Relaxed point defects in AgHgPO4 (Fdd2)

Each is one defect in a periodic cell, named by the atoms that it adds and removes. Nearby atoms may have rearranged, and its site needn't be the most stable one. Unless it was free, the lattice is the bulk crystal's, which may come from another functional.

Tl in place of one Hg atom (Ag8Hg7O32P8Tl, charge +1), loosely relaxed in HSE06:
56
Lattice="5.8692 5.8943 5.5429 -5.8692 5.8943 5.5429 5.8692 -5.8943 5.5429" pbc="T T T"
Ag 1.454 2.932 2.779
O 1.748 0.718 3.135
O 3.613 3.873 3.964
O -0.68 2 4.094
O -2.226 3.897 4.106
Tl -0.003 0.004 4.436
P 4.382 2.939 4.947
P -1.445 2.968 5.064
Ag 3.009 -0.046 5.669
Ag 0 5.892 5.683
O 3.417 2.125 5.806
O 5.315 3.757 5.827
O -0.457 3.773 5.904
O 2.36 -2.157 5.958
O 0.72 0.951 6.644
O 5.084 -0.936 6.82
O 6.642 0.932 6.812
O -3.789 4.912 6.824
O 3.774 6.872 6.815
O 2.313 4.94 6.915
O -2.326 6.844 6.907
Hg 4.444 -2.933 7.078
Hg 1.51 2.945 7.089
Hg 7.292 2.925 7.079
P 5.866 -0.001 7.787
P -3.073 5.854 7.825
P 3.064 5.934 7.825
Ag 4.418 2.966 8.322
Ag -1.511 2.947 8.411
Ag 1.511 8.849 8.41
O 0.981 -0.763 8.526
O 6.819 -0.817 8.65
O 4.918 0.82 8.652
O -2.129 5.084 8.737
O 4.117 5.182 8.675
O 2.125 6.709 8.736
O 2.245 2.029 9.501
O 0.678 3.902 9.54
O -0.693 7.893 9.532
O 8.079 2.004 9.64
O 6.532 3.9 9.646
Hg -0.001 5.899 9.806
Hg 2.946 0.022 9.854
Hg 8.79 -0.011 9.853
P 1.477 2.959 10.49
P 7.303 2.929 10.608
Ag 2.861 5.936 11.211
O 0.548 2.132 11.369
O 6.32 2.118 11.449
O 2.444 3.767 11.351
O 3.503 8.048 11.502
O 5.138 4.939 12.194
Hg 4.355 2.943 12.634
P 5.864 5.894 13.203
O 4.881 6.665 14.066
Ag 5.87 5.891 16.593

Tl in place of one Hg atom (Ag8Hg7O32P8Tl, atomic moments summing to 0.9 μB), loosely relaxed in HSE06:
56
Lattice="5.8692 5.8943 5.5429 -5.8692 5.8943 5.5429 5.8692 -5.8943 5.5429" pbc="T T T"
Ag 1.461 2.941 2.808
O 1.916 0.782 3.103
O -0.793 2.141 3.887
O 3.608 3.836 4.039
O -2.34 3.992 4.097
Tl -0.003 0.004 4.397
P 4.391 2.912 5.017
P -1.492 3.023 4.958
Ag 2.907 -0.043 5.628
Ag 0 5.891 5.593
Ag 5.869 5.892 5.601
O -0.477 3.776 5.812
O 2.369 -2.172 5.87
O 3.433 2.093 5.872
O 5.318 3.742 5.896
O 5.076 -0.932 6.783
O 6.652 0.929 6.779
O -3.726 4.959 6.791
O 3.717 6.826 6.786
O -2.191 6.855 6.846
O 0.783 0.937 6.86
O 2.181 4.931 6.852
Hg 4.406 -2.947 7.082
Hg 1.455 2.946 7.122
Hg 7.33 2.941 7.084
P 5.865 0 7.751
P -2.968 5.885 7.778
P 2.96 5.904 7.778
Ag -1.506 2.945 8.368
Ag 4.409 2.958 8.351
Ag 1.507 8.851 8.369
O 6.813 -0.814 8.62
O 4.919 0.816 8.619
O 3.946 5.116 8.648
O 0.94 -0.817 8.693
O -2.017 5.081 8.654
O 2.01 6.713 8.651
O 6.648 3.761 9.439
O 8.198 1.91 9.634
O 2.249 2.065 9.577
O 0.665 3.903 9.599
O -0.678 7.892 9.591
Hg 8.814 -0.078 9.896
Hg 2.92 0.089 9.896
Hg -0.002 5.899 9.869
P 7.35 2.874 10.504
P 1.468 2.984 10.561
Ag 2.963 5.931 11.169
O 0.543 2.149 11.437
O 6.337 2.114 11.355
O 2.426 3.798 11.42
O 3.489 8.064 11.406
O 5.083 4.951 12.406
Hg 4.411 2.941 12.665
P 5.865 5.894 13.368
O 4.917 6.715 14.227

Tl in place of one Hg atom (Ag8Hg7O32P8Tl, charge -1), loosely relaxed in HSE06:
56
Lattice="5.8692 5.8943 5.5429 -5.8692 5.8943 5.5429 5.8692 -5.8943 5.5429" pbc="T T T"
Ag 1.429 2.918 2.863
O 2.183 0.871 3.136
O -0.914 2.265 3.746
O 3.636 3.789 4.093
O -2.488 4.05 4.111
P -1.583 3.056 4.876
P 4.441 2.891 5.07
Ag 2.896 -0.016 5.54
Ag 5.87 5.886 5.72
O 2.445 -2.167 5.751
O -0.566 3.756 5.77
O 5.379 3.727 5.932
O 3.501 2.085 5.953
O 5.07 -0.942 6.771
O 6.661 0.913 6.769
O 2.055 4.881 6.769
O -3.668 5.057 6.794
O 3.67 6.716 6.793
O -2.051 6.889 6.765
O 0.853 0.885 6.975
Hg 4.328 -2.978 7.091
Hg 1.407 2.913 7.109
Hg 7.408 2.955 7.091
P 5.867 -0.015 7.73
P 2.834 5.826 7.74
P -2.827 5.943 7.738
Ag 1.48 8.824 8.344
Ag -1.475 2.94 8.354
Ag 4.429 2.944 8.4
O -1.85 5.089 8.535
O 1.861 6.679 8.544
O 6.809 -0.831 8.606
O 4.928 0.8 8.611
O 3.699 5.002 8.675
O 0.893 -0.891 8.766
O 6.761 3.583 9.282
O 2.224 2.083 9.629
O 0.632 3.887 9.648
O -0.637 7.883 9.639
O 8.364 1.826 9.655
Hg 8.861 -0.154 9.91
Hg 2.875 0.13 9.912
Hg 0.002 5.887 9.938
Tl 5.872 5.879 9.962
P 7.446 2.811 10.416
P 1.431 2.985 10.615
Ag 5.866 -0.015 11.042
Ag 2.976 5.894 11.086
O 6.44 2.105 11.318
O 3.41 8.048 11.305
O 0.502 2.148 11.486
O 2.381 3.789 11.487
O 4.997 4.999 12.53
Hg 4.466 2.965 12.653
P 5.87 5.885 13.459
O 4.995 6.763 14.333
